Computed properties of Hg2At3Br (Cm)

Hg2At3Br was modelled from HgAt2 (Cmc21; itself a constructed crystal) by replacing 25% of the At by Br in an ordered pattern.

Our DFT code relaxed the cell in r2SCAN+D3(BJ), with our DFT code's soft PAW datasets, plane waves to 620 eV, Gaussian smearing of 0.02 eV. That geometry also served for the hybrid HSE06+D3(BJ) (VASP).

Computing times, on virtual CPUs of a shared AMD EPYC server
Method | k-points | One run
r2SCAN+D3(BJ) (our DFT code) | 5×5×5 | 7.1 min on 4 CPUs
r2SCAN+D4 (VASP) | 5×5×5 | not given
TASK (VASP) | 5×5×5 | not given
HSE06+D3(BJ) (VASP) | 3×3×3 | not given
One run is the wall time to compute the 12-atom cell from scratch, at fixed geometry with those k-points, plus any analysis of its bands, orbitals and charges, which differs between methods.

Spin-orbit coupling is left out of the properties listed below, though the crystal holds Hg. The formation energy's elemental references include the Br2 molecule. Spin-orbit coupling splits the 6p bands of At by 2 eV or more, so the gaps, masses and densities of states of a method without it are rough.

data_Hg2At3Br
_symmetry_space_group_name_H-M 'Cm'
_symmetry_Int_Tables_number 8
_cell_length_a 28.485
_cell_length_b 4.688
_cell_length_c 7.481
_cell_angle_alpha 90
_cell_angle_beta 105.1
_cell_angle_gamma 90
loop_
_atom_site_label
_atom_site_fract_x
_atom_site_fract_y
_atom_site_fract_z
Hg1 0.7476 0 0.5976
Hg2 0.251 0 0.1009
Hg3 0.4956 0 0.6515
Hg4 0.0027 0 0.1482
Br1 0.9386 0 0.8425
At1 0.4288 0 0.3145
Br2 0.6873 0 0.7903
At2 0.1795 0 0.2863
At3 0.8183 0 0.4094
At4 0.3178 0 0.8937
At5 0.567 0 0.9796
At6 0.0689 0 0.4884

At 0 K, r2SCAN+D3(BJ) finds no imaginary vibration at the zone centre. Its r2SCAN+D3(BJ) energy of mixing from HgAt2 and HgBr2 in the Cmc21 structure is +4 meV/atom.

Property | Method and value
Band gap (eV) | r2SCAN+D3(BJ) gives 1.74, HSE06+D3(BJ) gives 2.19
Formation energy (eV/atom) | r2SCAN+D3(BJ) gives −0.541
Volume per atom (Å³) | r2SCAN+D3(BJ) gives 40.19

In r2SCAN+D3(BJ) the gap is indirect; the valence edge is mainly At p. rVV10 in our DFT code disagrees on the band gap, giving 0.80 eV.